Relaxed structures from a DFT study of Mo on Pt's site at the top of the slip by 1/6[11-2] on (111) in Pt (Fm-3m)

They can include metastable forms and reference structures, such as a clean host or a free molecule. Learned potentials proposed many of the starting structures, and made any amorphous part.

A guest at one site (MoPt119), relaxed in r2SCAN with the slip held:
120
Lattice="8.3613 -4.8274 0 0 9.6548 0 -0.1672 1.5126 22.8473" pbc="T T T"
Pt 5.574 -1.608 1.09
Pt 1.396 0.805 1.101
Pt 4.179 0.805 1.102
Pt 6.967 0.805 1.091
Pt 0.005 3.216 1.093
Pt 2.787 3.216 1.106
Pt 5.569 3.215 1.094
Pt 1.394 5.632 1.091
Pt 4.18 5.631 1.092
Pt 6.968 5.632 1.09
Pt 0 8.047 1.088
Pt 2.787 8.051 1.089
Pt 4.182 -0.802 3.378
Pt 6.974 -0.808 3.356
Pt 0.003 1.606 3.378
Pt 2.788 1.608 3.399
Pt 5.571 1.606 3.381
Pt 1.397 4.023 3.381
Pt 4.176 4.022 3.383
Pt 6.961 4.02 3.355
Pt -0.001 6.438 3.36
Pt 2.787 6.444 3.356
Pt 5.574 6.436 3.361
Pt 1.393 8.854 3.376
Pt 6.959 -2.403 5.633
Pt 6.976 2.424 5.636
Pt -0.012 4.832 5.636
Pt 5.586 4.83 5.637
Pt 1.398 7.229 5.633
Pt 4.178 7.228 5.635
Pt 0.01 9.662 5.649
Pt 2.788 -0.003 5.677
Pt 5.564 0.007 5.654
Pt 1.392 2.415 5.678
Pt 4.182 2.414 5.683
Pt 2.787 4.812 5.656
Pt 5.552 -1.603 7.909
Pt 6.949 0.824 7.913
Pt -0.029 3.237 7.907
Pt 5.602 3.235 7.916
Pt 1.388 5.609 7.909
Pt 4.188 5.606 7.913
Pt 6.984 5.649 7.907
Pt 2.788 8.01 7.905
Pt 0.022 8.051 7.906
Pt 1.419 0.819 7.98
Pt 4.154 0.823 7.987
Pt 2.79 3.187 7.989
Pt 4.165 -0.779 10.208
Pt 6.964 -0.792 10.204
Pt 0.031 1.623 10.205
Mo 2.757 1.593 10.231
Pt 5.535 1.618 10.227
Pt 1.407 3.996 10.212
Pt 4.167 3.982 10.229
Pt 6.98 4.029 10.202
Pt 0.007 6.438 10.193
Pt 2.796 6.427 10.203
Pt 5.577 6.441 10.194
Pt 1.422 8.871 10.203
Pt 5.391 -1.711 12.536
Pt 8.176 -1.708 12.546
Pt 1.247 0.719 12.495
Pt 4.015 0.721 12.485
Pt 6.801 0.704 12.546
Pt 2.633 3.117 12.486
Pt 8.197 3.119 12.533
Pt 1.213 5.524 12.538
Pt 4.011 5.54 12.547
Pt 6.801 5.539 12.534
Pt 2.609 7.934 12.544
Pt 5.428 3.135 12.56
Pt 8.201 -3.317 14.831
Pt 4.013 -0.898 14.831
Pt 6.802 -0.906 14.846
Pt 2.624 1.514 14.824
Pt 5.403 1.509 14.837
Pt 8.193 1.513 14.846
Pt 1.229 3.924 14.835
Pt 4.008 3.926 14.839
Pt 6.8 3.926 14.846
Pt 2.617 6.343 14.846
Pt 5.407 6.338 14.846
Pt 1.226 8.76 14.83
Pt 6.8 -2.51 17.115
Pt 2.621 -0.098 17.101
Pt 5.404 -0.097 17.106
Pt 8.19 -0.094 17.12
Pt 1.225 2.32 17.105
Pt 4.014 2.318 17.107
Pt 6.802 2.319 17.118
Pt 2.618 4.729 17.111
Pt 5.41 4.731 17.12
Pt 8.198 4.733 17.104
Pt 1.226 7.143 17.115
Pt 4.014 7.14 17.118
Pt 5.406 -1.704 19.386
Pt 8.195 -1.706 19.387
Pt 1.229 0.709 19.379
Pt 4.011 0.709 19.38
Pt 6.797 0.709 19.388
Pt 2.619 3.121 19.389
Pt 5.406 3.121 19.389
Pt 8.196 3.124 19.385
Pt 1.227 5.533 19.391
Pt 4.013 5.532 19.392
Pt 6.804 5.536 19.387
Pt 2.62 7.948 19.384
Pt 8.195 -3.315 21.661
Pt 4.013 -0.901 21.658
Pt 6.801 -0.901 21.662
Pt 2.62 1.512 21.665
Pt 5.407 1.512 21.662
Pt 8.195 1.514 21.663
Pt 1.227 3.926 21.669
Pt 4.013 3.926 21.67
Pt 6.8 3.926 21.662
Pt 2.62 6.339 21.666
Pt 5.407 6.34 21.663
Pt 1.226 8.754 21.658

A guest at one site (MoPt119), relaxed in r2SCAN with the slip held:
120
Lattice="8.3613 -4.8274 0 0 9.6548 0 -0.1672 1.5126 22.8473" pbc="T T T"
Pt 5.582 -1.613 1.08
Pt 1.394 0.803 1.118
Pt 4.178 0.802 1.101
Pt 6.968 0.805 1.087
Pt 0.005 3.218 1.103
Pt 2.783 3.218 1.103
Pt 5.566 3.214 1.08
Pt 1.394 5.64 1.079
Pt 4.181 5.633 1.087
Pt 6.97 5.629 1.102
Pt -0.002 8.049 1.1
Pt 2.789 8.049 1.1
Pt 4.176 -0.802 3.375
Pt 6.956 -0.801 3.364
Pt -0.002 1.61 3.4
Pt 2.79 1.61 3.401
Pt 5.583 1.617 3.364
Pt 1.393 4.016 3.377
Pt 4.192 4.027 3.364
Pt 6.973 4.027 3.375
Pt 0.002 6.426 3.362
Pt 2.784 6.425 3.363
Pt 5.566 6.444 3.364
Pt 1.394 8.847 3.399
Pt 6.936 -2.396 5.637
Pt 5.552 0.019 5.646
Pt 4.212 2.432 5.637
Pt 6.996 2.423 5.645
Pt -0.008 4.8 5.644
Pt 2.794 4.798 5.646
Pt 5.597 4.846 5.646
Pt 1.394 7.205 5.635
Pt 4.153 7.247 5.644
Pt 2.76 0.016 5.696
Pt 1.393 2.383 5.698
Pt 0.029 9.673 5.697
Pt 5.565 -1.604 7.904
Pt 4.137 0.809 7.915
Pt 6.968 0.804 7.895
Pt 0.016 3.179 7.916
Pt 2.769 3.18 7.916
Pt 5.582 3.223 7.903
Pt 1.393 5.622 7.902
Pt 4.18 5.632 7.895
Pt 7.012 5.637 7.915
Pt 0.025 8.081 7.913
Pt 2.761 8.08 7.914
Mo 1.399 0.806 7.951
Pt 4.205 -0.817 10.218
Pt 6.985 -0.812 10.195
Pt 0.01 1.594 10.179
Pt 2.786 1.61 10.179
Pt 5.573 1.594 10.19
Pt 4.168 4.028 10.192
Pt 6.938 4.005 10.22
Pt 1.395 4.051 10.22
Pt -0.007 6.445 10.193
Pt 5.579 6.425 10.192
Pt 2.79 6.455 10.194
Pt 1.385 8.868 10.176
Pt 5.409 -1.706 12.546
Pt 8.194 -1.699 12.547
Pt 1.223 0.706 12.538
Pt 4.01 0.707 12.539
Pt 6.8 0.709 12.536
Pt 2.618 3.12 12.543
Pt 5.405 3.12 12.536
Pt 8.197 3.12 12.543
Pt 1.228 5.538 12.549
Pt 4.014 5.534 12.537
Pt 6.8 5.538 12.544
Pt 2.626 7.947 12.543
Pt 8.195 -3.314 14.843
Pt 4.013 -0.9 14.847
Pt 6.8 -0.9 14.848
Pt 2.618 1.512 14.841
Pt 5.405 1.513 14.839
Pt 8.194 1.512 14.844
Pt 4.013 3.925 14.841
Pt 6.8 3.927 14.841
Pt 2.621 6.339 14.846
Pt 5.409 6.341 14.843
Pt 1.227 8.752 14.84
Pt 1.227 3.926 14.852
Pt 6.802 -2.511 17.117
Pt 2.619 -0.096 17.111
Pt 5.407 -0.097 17.114
Pt 8.194 -0.094 17.118
Pt 1.226 2.318 17.118
Pt 4.012 2.317 17.114
Pt 6.799 2.316 17.109
Pt 2.621 4.732 17.117
Pt 5.407 4.729 17.111
Pt 8.194 4.731 17.11
Pt 1.226 7.145 17.113
Pt 4.016 7.143 17.113
Pt 5.407 -1.706 19.387
Pt 8.193 -1.706 19.393
Pt 1.226 0.709 19.388
Pt 4.013 0.708 19.385
Pt 6.8 0.709 19.385
Pt 2.62 3.122 19.392
Pt 5.407 3.121 19.384
Pt 8.194 3.122 19.382
Pt 1.227 5.535 19.39
Pt 4.014 5.536 19.385
Pt 6.801 5.535 19.386
Pt 2.619 7.949 19.383
Pt 8.195 -3.314 21.671
Pt 4.012 -0.901 21.659
Pt 6.804 -0.903 21.664
Pt 2.619 1.513 21.67
Pt 5.406 1.513 21.66
Pt 8.194 1.512 21.661
Pt 1.227 3.924 21.673
Pt 4.01 3.925 21.662
Pt 6.802 3.927 21.659
Pt 2.62 6.339 21.661
Pt 5.408 6.341 21.661
Pt 1.226 8.758 21.66

A guest at one site (MoPt119), relaxed in r2SCAN with the slip held:
120
Lattice="8.3613 -4.8274 0 0 9.6548 0 -0.1672 1.5126 22.8473" pbc="T T T"
Pt 5.567 -1.603 1.089
Pt 1.393 0.8 1.116
Pt 4.178 0.807 1.097
Pt 6.959 0.808 1.089
Pt -0.002 3.219 1.118
Pt 2.79 3.22 1.119
Pt 5.581 3.224 1.089
Pt 1.394 5.629 1.1
Pt 4.19 5.636 1.089
Pt 6.97 5.634 1.098
Pt 0.001 8.036 1.088
Pt 2.786 8.036 1.088
Pt 4.159 -0.798 3.375
Pt 6.94 -0.789 3.363
Pt 0.025 1.623 3.412
Pt 2.763 1.623 3.412
Pt 5.557 1.626 3.375
Pt 1.394 3.995 3.414
Pt 4.209 4.039 3.364
Pt 6.989 4.029 3.376
Pt -0.007 6.414 3.376
Pt 2.794 6.415 3.376
Pt 5.591 6.453 3.376
Pt 1.393 8.816 3.363
Pt 7.011 -2.413 5.642
Pt 2.765 0.036 5.64
Pt 5.574 0.001 5.64
Pt 4.137 2.414 5.642
Pt 6.967 2.414 5.642
Pt 0.021 4.79 5.642
Pt 2.766 4.791 5.643
Pt 5.575 4.828 5.641
Pt 1.393 7.24 5.641
Pt 4.182 7.242 5.642
Pt 0.022 9.691 5.641
Mo 1.393 2.414 5.652
Pt 5.59 -1.624 7.902
Pt 1.396 0.83 7.868
Pt 4.209 0.788 7.914
Pt 6.988 0.8 7.902
Pt 0.025 3.207 7.871
Pt 2.764 3.204 7.873
Pt 5.558 3.203 7.903
Pt 4.159 5.627 7.904
Pt 6.94 5.617 7.914
Pt 1.392 5.664 7.916
Pt -0.007 8.066 7.902
Pt 2.793 8.065 7.902
Pt 4.173 -0.809 10.213
Pt 6.954 -0.804 10.204
Pt 0.001 1.61 10.184
Pt 2.791 1.611 10.185
Pt 5.575 1.608 10.215
Pt 1.397 4.026 10.188
Pt 4.199 4.034 10.204
Pt 6.973 4.02 10.212
Pt -0.005 6.432 10.215
Pt 2.787 6.437 10.216
Pt 5.575 6.441 10.213
Pt 1.387 8.84 10.202
Pt 8.192 -1.706 12.534
Pt 1.227 0.705 12.532
Pt 4.01 0.713 12.54
Pt 2.617 3.119 12.534
Pt 1.227 5.53 12.546
Pt 6.804 5.538 12.542
Pt 5.405 -1.703 12.551
Pt 6.8 0.713 12.555
Pt 5.407 3.125 12.55
Pt 8.195 3.119 12.552
Pt 4.014 5.534 12.553
Pt 2.624 7.946 12.554
Pt 8.195 -3.315 14.84
Pt 4.017 -0.899 14.847
Pt 6.806 -0.903 14.846
Pt 2.619 1.512 14.84
Pt 5.407 1.51 14.848
Pt 1.226 3.926 14.846
Pt 4.008 3.924 14.846
Pt 6.797 3.927 14.846
Pt 5.406 6.338 14.847
Pt 1.226 8.757 14.844
Pt 8.196 1.514 14.852
Pt 2.618 6.342 14.851
Pt 6.802 -2.511 17.114
Pt 2.62 -0.096 17.111
Pt 5.408 -0.098 17.114
Pt 8.194 -0.096 17.12
Pt 1.226 2.318 17.114
Pt 4.013 2.316 17.113
Pt 6.8 2.317 17.115
Pt 2.62 4.731 17.119
Pt 5.406 4.73 17.114
Pt 8.193 4.731 17.111
Pt 1.226 7.146 17.118
Pt 4.014 7.144 17.116
Pt 5.408 -1.705 19.386
Pt 8.195 -1.705 19.394
Pt 1.226 0.713 19.383
Pt 4.012 0.708 19.384
Pt 6.803 0.706 19.388
Pt 2.619 3.122 19.393
Pt 5.406 3.122 19.385
Pt 8.194 3.121 19.385
Pt 1.226 5.534 19.395
Pt 4.011 5.534 19.388
Pt 6.802 5.535 19.384
Pt 2.62 7.949 19.385
Pt 1.226 8.762 21.649
Pt 8.192 -3.312 21.669
Pt 4.013 -0.901 21.658
Pt 6.803 -0.904 21.671
Pt 2.622 1.515 21.669
Pt 5.414 1.508 21.651
Pt 8.198 1.512 21.671
Pt 1.226 3.925 21.684
Pt 4.012 3.924 21.67
Pt 6.801 3.927 21.658
Pt 2.616 6.34 21.671
Pt 5.4 6.336 21.651

A guest at one site (MoPt119), relaxed in r2SCAN with the slip held:
120
Lattice="8.3613 -4.8274 0 0 9.6548 0 -0.1672 1.5126 22.8473" pbc="T T T"
Pt 5.553 -1.604 1.099
Pt 8.333 -1.593 1.087
Pt 1.418 0.819 1.136
Pt 4.157 0.819 1.135
Pt 6.951 0.82 1.1
Pt 2.787 3.192 1.137
Pt 5.603 3.235 1.087
Pt 1.387 5.61 1.101
Pt 4.187 5.61 1.1
Pt 6.984 5.648 1.1
Pt 2.787 8.011 1.087
Pt 0.022 8.051 1.1
Pt 4.161 -0.769 3.366
Pt 6.969 -0.805 3.369
Pt 0.043 1.609 3.368
Mo 2.787 1.608 3.365
Pt 5.531 1.609 3.367
Pt 1.415 3.988 3.37
Pt 4.159 3.988 3.369
Pt 6.966 4.022 3.37
Pt -0.001 6.437 3.369
Pt 2.787 6.438 3.37
Pt 5.575 6.437 3.37
Pt 1.414 8.886 3.367
Pt 6.987 -2.43 5.636
Pt 2.787 0.027 5.594
Pt 5.604 -0.017 5.646
Pt 1.419 2.398 5.595
Pt 4.155 2.399 5.595
Pt 6.949 2.397 5.635
Pt 0.024 4.822 5.636
Pt 5.55 4.822 5.636
Pt 2.787 4.862 5.649
Pt 1.386 7.264 5.635
Pt 4.188 7.265 5.635
Pt -0.03 9.638 5.647
Pt 5.587 -1.614 7.914
Pt 1.39 0.802 7.883
Pt 4.185 0.802 7.883
Pt 6.977 0.797 7.915
Pt 0.008 3.216 7.905
Pt 2.787 3.223 7.886
Pt 5.566 3.215 7.905
Pt 1.395 5.644 7.916
Pt 4.178 5.644 7.916
Pt 6.958 5.624 7.915
Pt -0.013 8.041 7.914
Pt 2.788 8.051 7.903
Pt 4.172 -0.808 10.201
Pt 6.95 -0.796 10.224
Pt 0.003 1.617 10.202
Pt 2.788 1.61 10.185
Pt 5.573 1.618 10.202
Pt 1.386 4.018 10.206
Pt 4.188 4.019 10.206
Pt 6.985 4.033 10.224
Pt 0 6.436 10.215
Pt 2.786 6.418 10.226
Pt 5.574 6.436 10.214
Pt 1.401 8.848 10.2
Pt 5.405 -1.704 12.547
Pt 8.195 -1.706 12.549
Pt 1.227 0.708 12.538
Pt 4.013 0.709 12.536
Pt 2.621 3.12 12.542
Pt 5.407 3.122 12.548
Pt 8.195 3.123 12.549
Pt 2.62 7.948 12.547
Pt 6.8 0.711 12.551
Pt 1.226 5.532 12.552
Pt 4.014 5.532 12.555
Pt 6.8 5.538 12.551
Pt 8.196 -3.316 14.846
Pt 4.014 -0.9 14.843
Pt 6.803 -0.902 14.846
Pt 2.62 1.513 14.845
Pt 5.405 1.511 14.846
Pt 8.194 1.513 14.848
Pt 6.798 3.926 14.847
Pt 5.407 6.341 14.848
Pt 1.226 8.755 14.843
Pt 1.227 3.926 14.851
Pt 4.012 3.926 14.851
Pt 2.619 6.342 14.85
Pt 6.801 -2.51 17.114
Pt 2.62 -0.091 17.111
Pt 5.406 -0.097 17.112
Pt 8.197 -0.099 17.116
Pt 1.228 2.318 17.122
Pt 4.013 2.318 17.121
Pt 6.8 2.317 17.113
Pt 2.62 4.73 17.123
Pt 5.403 4.729 17.116
Pt 8.195 4.731 17.112
Pt 1.226 7.144 17.114
Pt 4.014 7.144 17.114
Pt 5.407 -1.706 19.383
Pt 8.196 -1.708 19.395
Pt 1.224 0.712 19.393
Pt 4.016 0.711 19.393
Pt 6.807 0.704 19.375
Pt 2.62 3.122 19.408
Pt 5.405 3.119 19.395
Pt 8.194 3.122 19.383
Pt 1.23 5.535 19.396
Pt 4.01 5.535 19.396
Pt 6.794 5.532 19.375
Pt 2.62 7.957 19.374
Pt 8.197 -3.313 21.669
Pt 4.012 -0.911 21.658
Pt 6.793 -0.894 21.659
Pt 2.62 1.507 21.687
Pt 5.404 1.514 21.669
Pt 8.184 1.517 21.659
Pt 1.224 3.928 21.688
Pt 4.016 3.928 21.688
Pt 6.808 3.933 21.659
Pt 2.62 6.336 21.67
Pt 5.417 6.345 21.659
Pt 1.227 8.743 21.658

A guest at one site (MoPt119), relaxed in r2SCAN with the slip held:
120
Lattice="8.3613 -4.8274 0 0 9.6548 0 -0.1672 1.5126 22.8473" pbc="T T T"
Pt 5.575 -1.61 1.093
Mo 1.394 0.808 1.091
Pt 4.138 0.804 1.092
Pt 6.967 0.804 1.093
Pt 0.021 3.182 1.094
Pt 2.766 3.183 1.094
Pt 5.574 3.218 1.093
Pt 1.394 5.632 1.094
Pt 4.181 5.632 1.093
Pt 7.011 5.631 1.093
Pt 0.021 8.081 1.091
Pt 2.766 8.081 1.091
Pt 0.025 1.594 3.323
Pt 2.762 1.594 3.323
Pt 1.393 8.877 3.322
Pt 4.209 -0.821 3.374
Pt 6.991 -0.81 3.362
Pt 5.557 1.593 3.361
Pt 4.158 4.018 3.362
Pt 6.939 4.006 3.375
Pt 1.394 4.057 3.375
Pt 5.592 6.421 3.362
Pt -0.007 6.459 3.362
Pt 2.795 6.46 3.362
Pt 6.974 -2.416 5.635
Pt 2.789 -0.002 5.615
Pt 5.582 -0.006 5.645
Pt 1.393 2.417 5.617
Pt 4.175 2.411 5.634
Pt 6.956 2.41 5.646
Pt 0.002 4.838 5.646
Pt 2.786 4.838 5.646
Pt 5.566 4.821 5.645
Pt 1.394 7.246 5.634
Pt 4.192 7.237 5.646
Pt -0.003 9.653 5.616
Pt 5.568 -1.605 7.922
Pt 1.394 0.805 7.891
Pt 4.178 0.808 7.902
Pt 6.967 0.804 7.914
Pt -0.002 3.215 7.905
Pt 2.789 3.216 7.904
Pt 5.58 3.222 7.922
Pt 1.393 5.624 7.923
Pt 4.181 5.632 7.915
Pt 6.971 5.635 7.903
Pt 0.004 8.045 7.902
Pt 2.783 8.046 7.901
Pt 4.176 -0.801 10.209
Pt 6.966 -0.806 10.213
Pt 0 1.609 10.207
Pt 2.788 1.61 10.205
Pt 5.576 1.61 10.21
Pt 1.395 4.018 10.215
Pt 4.182 4.023 10.212
Pt 6.972 4.024 10.209
Pt 0.001 6.434 10.211
Pt 2.785 6.435 10.21
Pt 5.573 6.437 10.211
Pt 1.393 8.853 10.203
Pt 5.409 -1.706 12.548
Pt 1.226 0.707 12.548
Pt 4.015 0.707 12.544
Pt 6.802 0.709 12.548
Pt 5.406 3.122 12.547
Pt 8.194 3.122 12.544
Pt 4.013 5.536 12.548
Pt 6.799 5.535 12.546
Pt 2.621 7.95 12.542
Pt 8.195 -1.706 12.552
Pt 2.619 3.121 12.551
Pt 1.227 5.537 12.551
Pt 4.013 -0.901 14.844
Pt 6.805 -0.903 14.847
Pt 5.405 1.513 14.844
Pt 8.194 1.513 14.845
Pt 4.008 3.924 14.846
Pt 6.801 3.926 14.844
Pt 2.62 6.34 14.845
Pt 5.409 6.34 14.845
Pt 1.227 8.758 14.844
Pt 8.196 -3.315 14.854
Pt 2.618 1.512 14.853
Pt 1.226 3.925 14.855
Pt 6.802 -2.513 17.123
Pt 2.622 -0.093 17.122
Pt 5.413 -0.101 17.103
Pt 8.197 -0.097 17.123
Pt 1.226 2.318 17.136
Pt 4.012 2.314 17.122
Pt 6.8 2.317 17.11
Pt 2.617 4.731 17.123
Pt 5.401 4.726 17.103
Pt 8.192 4.734 17.122
Pt 4.014 7.144 17.11
Pt 1.226 7.153 17.102
Pt 5.399 -1.7 19.384
Pt 8.191 -1.704 19.413
Pt 1.226 0.704 19.411
Pt 4.01 0.71 19.393
Pt 6.79 0.712 19.383
Pt 2.623 3.123 19.413
Pt 5.415 3.128 19.383
Pt 8.195 3.111 19.383
Pt 1.226 5.531 19.394
Pt 4.024 5.54 19.383
Pt 6.804 5.538 19.394
Pt 2.618 7.939 19.383
Pt 3.992 -0.895 21.67
Pt 6.773 -0.884 21.658
Pt -0.143 1.526 21.708
Pt 2.596 1.526 21.707
Pt 5.391 1.529 21.671
Pt 8.188 1.491 21.671
Pt 1.226 3.898 21.709
Pt 4.041 3.944 21.657
Pt 6.822 3.932 21.67
Pt 2.626 6.318 21.67
Pt 5.423 6.357 21.671
Pt 1.226 8.719 21.657
